Relaxed structures from a DFT study of acac adsorbed on Ru(10-11)

They can include metastable forms and reference structures, such as a clean host or a free molecule. Learned potentials proposed many of the starting structures, and made any amorphous part.

A slab (C5H7O2Ru56), relaxed in rev-vdW-DF2 with the first 28 atoms held:
70
Lattice="9.7555 0 0 -4.8777 9.4871 0 0 0 22.5" pbc="T T F"
Ru 3.493 0 6
Ru 8.371 1.355 6
Ru 3.493 2.711 6
Ru -1.385 4.066 6
Ru 3.493 5.421 6
Ru -1.385 6.777 6
Ru 3.493 8.132 6
Ru 0.866 0 6.343
Ru 5.743 1.355 6.343
Ru 0.866 2.711 6.343
Ru 5.744 4.066 6.343
Ru 0.866 5.421 6.343
Ru 5.744 6.777 6.343
Ru 0.866 8.132 6.343
Ru 7.241 0 8.058
Ru 2.363 1.355 8.058
Ru 7.241 2.711 8.058
Ru 2.363 4.066 8.058
Ru -2.515 5.421 8.058
Ru 2.363 6.777 8.058
Ru -2.515 8.132 8.058
Ru 4.614 0 8.401
Ru -0.264 1.355 8.401
Ru 4.614 2.711 8.401
Ru -0.264 4.066 8.401
Ru 4.614 5.421 8.401
Ru -0.264 6.777 8.401
Ru 4.614 8.132 8.401
Ru 1.222 0.007 10.15
Ru 1.223 2.723 10.13
Ru 1.236 5.421 10.142
Ru 1.213 8.137 10.145
Ru 6.096 1.369 10.151
Ru 6.118 4.058 10.177
Ru 6.119 6.786 10.168
Ru 8.339 0.015 10.483
Ru 3.471 1.36 10.489
Ru 8.354 2.711 10.481
Ru 3.481 4.069 10.473
Ru -1.391 5.436 10.467
Ru 3.48 6.777 10.486
Ru -1.403 8.139 10.488
Ru 0.155 1.372 12.141
Ru 0.145 4.058 12.117
Ru 5.012 5.456 12.109
Ru 0.147 6.798 12.13
Ru 5 8.15 12.133
Ru 0.127 9.481 12.142
Ru 4.994 2.702 12.178
Ru 7.229 1.336 12.419
Ru 2.34 8.165 12.412
Ru -2.539 9.469 12.423
Ru 2.327 2.675 12.504
Ru 7.281 4.036 12.532
Ru 2.351 5.441 12.518
Ru -2.487 6.834 12.496
O 3.838 3.218 13.92
C 3.819 4.583 14.134
O -2.269 5.401 14.122
C 5.102 5.278 14.213
H 1.713 5.47 14.313
C 6.406 4.595 14.401
H 5.05 6.266 14.697
C 2.643 5.098 14.917
H 5.84 2.841 15.506
H 7.601 3.169 15.499
C 6.604 3.63 15.542
H 2.197 4.279 15.501
H 2.91 5.952 15.551
H 6.507 4.169 16.503

A slab (C5H7O2Ru56), relaxed in rev-vdW-DF2 with the first 28 atoms held:
70
Lattice="9.7555 0 0 -4.8777 9.4871 0 0 0 22.5" pbc="T T F"
Ru 3.493 0 6
Ru 8.371 1.355 6
Ru 3.493 2.711 6
Ru -1.385 4.066 6
Ru 3.493 5.421 6
Ru -1.385 6.777 6
Ru 3.493 8.132 6
Ru 0.866 0 6.343
Ru 5.743 1.355 6.343
Ru 0.866 2.711 6.343
Ru 5.744 4.066 6.343
Ru 0.866 5.421 6.343
Ru 5.744 6.777 6.343
Ru 0.866 8.132 6.343
Ru 7.241 0 8.058
Ru 2.363 1.355 8.058
Ru 7.241 2.711 8.058
Ru 2.363 4.066 8.058
Ru -2.515 5.421 8.058
Ru 2.363 6.777 8.058
Ru -2.515 8.132 8.058
Ru 4.614 0 8.401
Ru -0.264 1.355 8.401
Ru 4.614 2.711 8.401
Ru -0.264 4.066 8.401
Ru 4.614 5.421 8.401
Ru -0.264 6.777 8.401
Ru 4.614 8.132 8.401
Ru 1.22 0.01 10.133
Ru 1.218 2.718 10.134
Ru 1.219 5.429 10.149
Ru 6.098 6.783 10.148
Ru 6.113 1.361 10.173
Ru 6.099 4.077 10.17
Ru 1.223 8.135 10.169
Ru 3.502 1.36 10.474
Ru 8.349 2.721 10.479
Ru 3.495 4.066 10.492
Ru -1.408 5.42 10.49
Ru 3.474 6.791 10.489
Ru -1.382 8.144 10.492
Ru 3.473 9.486 10.478
Ru 0.136 1.362 12.133
Ru 0.143 4.071 12.139
Ru 5.006 5.465 12.144
Ru 0.133 6.746 12.142
Ru 5.022 8.14 12.141
Ru 4.969 2.734 12.206
Ru 0.092 9.474 12.206
Ru 2.313 0.01 12.391
Ru 2.314 2.718 12.393
Ru 2.346 5.423 12.42
Ru -2.533 6.786 12.417
Ru 7.334 1.358 12.503
Ru 7.255 4.082 12.465
Ru 2.377 8.123 12.466
O 6.99 2.771 14.111
O 2.11 9.432 14.113
C 5.606 0.038 14.267
C 4.99 1.359 14.276
C 5.607 2.68 14.265
H 3.98 1.359 14.694
H 5.357 4.723 14.926
H 0.484 7.483 14.933
H 3.947 3.676 15.237
C 5.045 3.71 15.221
H -0.933 8.525 15.23
C 0.165 8.496 15.222
H 5.428 3.509 16.237
H 0.541 8.703 16.24

A slab (C5H7O2Ru56), relaxed in rev-vdW-DF2 with the first 28 atoms held:
70
Lattice="9.7555 0 0 -4.8777 9.4871 0 0 0 22.5" pbc="T T F"
Ru 3.493 0 6
Ru 8.371 1.355 6
Ru 3.493 2.711 6
Ru -1.385 4.066 6
Ru 3.493 5.421 6
Ru -1.385 6.777 6
Ru 3.493 8.132 6
Ru 0.866 0 6.343
Ru 5.743 1.355 6.343
Ru 0.866 2.711 6.343
Ru 5.744 4.066 6.343
Ru 0.866 5.421 6.343
Ru 5.744 6.777 6.343
Ru 0.866 8.132 6.343
Ru 7.241 0 8.058
Ru 2.363 1.355 8.058
Ru 7.241 2.711 8.058
Ru 2.363 4.066 8.058
Ru -2.515 5.421 8.058
Ru 2.363 6.777 8.058
Ru -2.515 8.132 8.058
Ru 4.614 0 8.401
Ru -0.264 1.355 8.401
Ru 4.614 2.711 8.401
Ru -0.264 4.066 8.401
Ru 4.614 5.421 8.401
Ru -0.264 6.777 8.401
Ru 4.614 8.132 8.401
Ru 1.225 0.008 10.123
Ru 1.241 2.717 10.119
Ru 1.225 5.428 10.123
Ru 6.091 1.36 10.164
Ru 6.093 4.075 10.167
Ru 6.098 6.778 10.157
Ru 1.221 8.144 10.157
Ru 8.348 0.001 10.476
Ru 3.458 1.353 10.484
Ru 8.355 2.716 10.467
Ru 3.46 4.077 10.486
Ru -1.41 5.433 10.475
Ru 3.467 6.776 10.497
Ru -1.414 8.141 10.492
Ru 0.13 1.368 12.125
Ru 0.137 4.065 12.124
Ru 0.162 6.775 12.135
Ru 5.039 8.146 12.137
Ru 5.021 0.017 12.191
Ru 5.073 2.716 12.152
Ru 5.021 5.412 12.193
Ru 7.284 1.352 12.43
Ru 7.289 4.08 12.432
Ru -2.511 6.76 12.417
Ru 2.368 8.16 12.42
Ru 2.306 2.717 12.55
Ru 2.303 5.468 12.521
Ru -2.573 9.457 12.518
O 3.836 0.297 13.957
H 4.964 2.717 14.044
O 3.833 5.133 13.958
C 3.794 2.715 14.066
C 3.17 1.423 14.352
C 3.167 4.007 14.353
H 1.991 0.08 15.52
C 2.278 1.14 15.545
H 1.36 1.735 15.542
H 1.355 3.696 15.54
C 2.274 4.288 15.546
H 1.993 5.349 15.525
H 2.828 1.333 16.482
H 2.823 4.087 16.482

A slab (C5H7O2Ru56), relaxed in rev-vdW-DF2 with the first 28 atoms held:
70
Lattice="9.7555 0 0 -4.8777 9.4871 0 0 0 22.5" pbc="T T F"
Ru 3.493 0 6
Ru 8.371 1.355 6
Ru 3.493 2.711 6
Ru -1.385 4.066 6
Ru 3.493 5.421 6
Ru -1.385 6.777 6
Ru 3.493 8.132 6
Ru 0.866 0 6.343
Ru 5.743 1.355 6.343
Ru 0.866 2.711 6.343
Ru 5.744 4.066 6.343
Ru 0.866 5.421 6.343
Ru 5.744 6.777 6.343
Ru 0.866 8.132 6.343
Ru 7.241 0 8.058
Ru 2.363 1.355 8.058
Ru 7.241 2.711 8.058
Ru 2.363 4.066 8.058
Ru -2.515 5.421 8.058
Ru 2.363 6.777 8.058
Ru -2.515 8.132 8.058
Ru 4.614 0 8.401
Ru -0.264 1.355 8.401
Ru 4.614 2.711 8.401
Ru -0.264 4.066 8.401
Ru 4.614 5.421 8.401
Ru -0.264 6.777 8.401
Ru 4.614 8.132 8.401
Ru 6.105 1.365 10.144
Ru 6.111 4.066 10.136
Ru 1.235 5.438 10.136
Ru 1.218 8.128 10.105
Ru 1.215 0 10.157
Ru 1.234 2.716 10.162
Ru 6.09 6.783 10.176
Ru 3.463 1.363 10.482
Ru -1.39 2.712 10.471
Ru 3.479 4.073 10.482
Ru -1.403 5.435 10.465
Ru 3.475 6.775 10.507
Ru -1.423 8.139 10.476
Ru 3.474 9.48 10.495
Ru 5.035 0.015 12.123
Ru 0.145 1.377 12.136
Ru 5.026 2.696 12.139
Ru 0.134 4.089 12.114
Ru 0.151 6.779 12.119
Ru 5.016 5.405 12.217
Ru 5.012 8.125 12.212
Ru 2.356 0.006 12.418
Ru 7.242 1.391 12.409
Ru 7.279 4.062 12.409
Ru -2.472 6.781 12.441
Ru 2.365 2.645 12.491
Ru 2.291 8.19 12.483
Ru 2.335 5.498 12.622
O 3.745 7.86 13.914
O 2.939 3.978 13.968
C 4.287 4.236 14.206
C 4.585 5.642 14.298
C 3.395 6.545 14.257
H 4.873 2.198 14.752
H 5.443 5.955 14.912
C 4.957 3.234 15.115
H 6.02 3.475 15.248
H 1.655 7.217 15.376
C 2.516 6.546 15.502
H 2.145 5.537 15.725
H 4.449 3.289 16.098
H 3.117 6.901 16.359

A slab (C5H7O2Ru56), relaxed in rev-vdW-DF2 with the first 28 atoms held:
70
Lattice="9.7555 0 0 -4.8777 9.4871 0 0 0 22.5" pbc="T T F"
Ru 3.493 0 6
Ru 8.371 1.355 6
Ru 3.493 2.711 6
Ru -1.385 4.066 6
Ru 3.493 5.421 6
Ru -1.385 6.777 6
Ru 3.493 8.132 6
Ru 0.866 0 6.343
Ru 5.743 1.355 6.343
Ru 0.866 2.711 6.343
Ru 5.744 4.066 6.343
Ru 0.866 5.421 6.343
Ru 5.744 6.777 6.343
Ru 0.866 8.132 6.343
Ru 7.241 0 8.058
Ru 2.363 1.355 8.058
Ru 7.241 2.711 8.058
Ru 2.363 4.066 8.058
Ru -2.515 5.421 8.058
Ru 2.363 6.777 8.058
Ru -2.515 8.132 8.058
Ru 4.614 0 8.401
Ru -0.264 1.355 8.401
Ru 4.614 2.711 8.401
Ru -0.264 4.066 8.401
Ru 4.614 5.421 8.401
Ru -0.264 6.777 8.401
Ru 4.614 8.132 8.401
Ru 1.22 0.009 10.149
Ru 6.104 1.368 10.15
Ru 6.116 4.072 10.141
Ru 1.218 8.131 10.149
Ru 1.21 2.732 10.157
Ru 1.223 5.424 10.155
Ru 6.115 6.788 10.152
Ru 8.345 0.006 10.48
Ru 3.463 1.369 10.479
Ru 8.345 2.715 10.488
Ru 3.499 4.08 10.487
Ru -1.406 5.432 10.481
Ru 3.509 6.77 10.492
Ru -1.399 8.151 10.464
Ru 5.001 0.003 12.134
Ru 0.131 1.354 12.136
Ru 5.016 2.679 12.127
Ru 0.149 6.79 12.13
Ru 4.99 8.167 12.142
Ru 0.114 4.063 12.167
Ru 5.033 5.402 12.169
Ru 2.336 0.039 12.416
Ru 7.215 1.33 12.425
Ru 2.357 2.718 12.416
Ru 2.364 5.427 12.41
Ru 2.343 8.147 12.413
Ru 7.197 4.045 12.585
Ru -2.492 6.879 12.552
O -0.995 4.257 14.022
O 5.921 4.981 14.051
C 6.435 6.216 14.428
C -0.849 5.443 14.581
C -1.9 6.393 14.67
H 4.494 7.082 14.808
H 1.222 5.04 15.027
H -1.643 7.293 15.233
C 5.48 7.004 15.293
C 0.381 5.626 15.426
H 0.667 6.683 15.499
H -3.895 8.017 15.476
H 5.351 6.486 16.26
H 0.151 5.255 16.442
